Relaxed point defects in Ti7C6 (R-3m)

Each is one defect in a periodic cell, named by the atoms that it adds and removes. Nearby atoms may have rearranged, and its site needn't be the most stable one. Unless it was free, the lattice is the bulk crystal's, which may come from another functional.

Cu in place of one Ti atom (C42CuTi48, net moment 2.6 μB), relaxed in r2SCAN:
91
Lattice="6.1437 5.3206 0 -7.6796 2.6603 0 3.0718 -1.7735 17.3276" pbc="T T T"
Ti -7.677 2.662 -0.001
Ti -4.603 2.661 -0.002
Ti -3.071 5.321 -0.001
C -3.069 3.549 1.246
C 0.004 3.546 1.25
C 3.077 3.55 1.25
C 1.537 6.21 1.249
C -1.532 0.888 1.253
C -6.141 3.548 1.253
C -1.533 6.21 1.254
Ti -3.066 1.774 2.469
Ti 0.005 1.776 2.466
Ti -4.606 4.433 2.469
Ti -1.533 4.437 2.469
Ti 1.54 4.435 2.464
Ti 4.61 4.436 2.466
Ti 0.004 7.094 2.466
C -4.6 2.662 3.749
C -1.534 2.664 3.749
C 1.541 2.663 3.749
C -3.069 5.318 3.749
C 0.005 5.32 3.75
C 3.073 5.322 3.749
C 0.004 0.001 3.776
Ti -1.518 0.881 4.946
Ti 1.527 0.879 4.946
Ti -3.067 3.548 4.917
Ti 0.007 3.537 4.919
Ti 3.084 3.555 4.919
Ti -1.532 6.223 4.946
Ti 1.529 6.211 4.919
C -3.048 1.77 6.293
C 0.004 1.813 6.282
C 3.062 1.76 6.292
C 1.541 4.435 6.296
C 4.58 4.415 6.282
C -1.537 4.454 6.292
C 0.038 7.077 6.283
Cu 0.004 0.001 7.38
Ti -4.613 2.644 7.355
Ti -1.512 2.66 7.356
Ti 1.527 2.651 7.355
Ti 4.603 2.677 7.355
Ti 0.004 5.338 7.356
Ti 3.093 5.313 7.355
Ti -1.542 0.897 9.964
Ti 1.546 0.893 9.964
Ti -3.072 3.55 9.959
Ti 3.044 3.529 9.974
Ti 6.142 3.539 9.964
Ti -0.002 3.585 9.974
Ti 1.568 6.194 9.975
C 1.536 -0.885 11.017
C 0.002 1.774 11.018
C 4.609 4.437 11.016
C -3.063 1.776 11.05
C 3.069 1.768 11.05
C -1.54 4.442 11.05
C 1.537 4.436 11.058
Ti 0.001 0.002 12.398
Ti 3.078 0.001 12.403
Ti -1.537 2.667 12.404
Ti 1.536 2.661 12.411
Ti 4.606 2.658 12.404
Ti 0 5.324 12.411
Ti 3.075 5.323 12.411
C -1.532 0.887 13.578
C 1.535 0.887 13.578
C 4.609 0.889 13.582
C 0.001 3.549 13.581
C 3.074 3.549 13.581
C 6.145 3.551 13.578
C 1.538 6.21 13.581
Ti 1.538 -0.884 14.858
Ti -3.068 1.776 14.861
Ti 0.001 1.775 14.856
Ti 3.073 1.773 14.86
Ti 6.144 1.776 14.86
Ti 1.538 4.436 14.863
Ti 4.61 4.436 14.857
C 0.003 0.001 16.082
C 3.074 0.001 16.082
C -1.534 2.662 16.082
C 1.539 2.662 16.082
C 4.61 2.662 16.082
C 7.682 2.662 16.082
C 3.073 5.322 16.082
Ti 1.538 0.89 17.326
Ti 4.61 0.888 17.325
Ti 3.075 3.549 17.325
Ti 6.147 3.549 17.324

Cu in place of one C atom (C41CuTi49, net moment 5.2 μB), relaxed in r2SCAN:
91
Lattice="6.1437 5.3206 0 -7.6796 2.6603 0 3.0718 -1.7735 17.3276" pbc="T T T"
C -1.537 0.885 1.216
C -6.142 3.545 1.221
C -3.07 3.547 1.216
C -0.002 3.546 1.221
C 3.072 3.549 1.221
C -1.536 6.207 1.222
C 1.536 6.208 1.216
Ti 0.007 1.774 2.418
Ti -4.611 4.438 2.418
Ti -1.536 4.434 2.42
Ti 1.534 4.427 2.418
Ti 4.61 4.433 2.42
Ti 0 7.092 2.42
Ti -3.071 1.773 2.454
C -0.018 0.01 3.701
C -4.593 2.651 3.729
C -1.549 2.651 3.728
C 1.537 2.659 3.695
C -3.071 5.299 3.701
C 0.019 5.33 3.701
C 3.072 5.336 3.729
Ti -1.469 0.846 4.859
Ti 1.546 0.889 4.869
Ti -0.001 3.536 4.869
Ti -3.07 3.623 4.859
Ti 3.065 3.552 4.869
Ti -1.535 6.206 4.893
Ti 1.47 6.169 4.859
C 0.002 1.76 6.207
C 3.083 1.78 6.208
C 1.525 4.437 6.207
C 4.625 4.404 6.208
C -1.518 4.461 6.208
C -0.032 7.093 6.208
Ti -0.058 0.027 7.32
Ti 4.614 2.592 7.321
Ti 1.537 2.658 7.316
Ti 0.056 5.355 7.32
Ti -4.921 2.813 7.408
Ti -1.243 2.853 7.408
Ti 3.096 4.967 7.409
Cu -3.071 1.771 8.162
Ti 6.142 3.549 9.948
Ti -1.526 0.881 10.003
Ti 1.513 0.894 9.965
Ti 3.078 3.527 9.965
Ti -3.071 3.563 10.002
Ti 0.013 3.566 9.965
Ti 1.522 6.204 10.002
C 1.526 -0.883 11.047
C 3.063 1.769 11.048
C -1.531 4.442 11.047
C 1.543 4.431 11.049
C 4.61 4.427 11.048
C -3.072 1.775 11.084
C -0.001 1.784 11.05
Ti 0 -0.001 12.405
Ti 3.069 0 12.41
Ti -1.537 2.664 12.41
Ti 1.534 2.662 12.405
Ti 4.609 2.665 12.407
Ti -0.003 5.323 12.406
Ti 3.074 5.32 12.409
C -1.535 0.888 13.579
C 1.535 0.888 13.576
C 4.607 0.89 13.577
C 0.001 3.549 13.574
C 3.072 3.546 13.574
C 6.143 3.547 13.574
C 1.534 6.207 13.578
Ti 1.535 -0.887 14.848
Ti -3.071 1.773 14.848
Ti 0 1.773 14.847
Ti 3.07 1.774 14.847
Ti 6.143 1.776 14.848
Ti 1.535 4.435 14.849
Ti 4.608 4.436 14.848
C 0 0 16.064
C 3.073 0 16.065
C -1.537 2.662 16.065
C 1.535 2.662 16.063
C 4.607 2.66 16.065
C 7.68 2.66 16.062
C 3.071 5.32 16.063
Ti -4.611 0.888 17.297
Ti -1.532 0.885 17.305
Ti 1.533 0.885 17.305
Ti 4.608 0.887 17.29
Ti 0 3.544 17.296
Ti 3.074 3.549 17.296
Ti 6.143 3.551 17.305
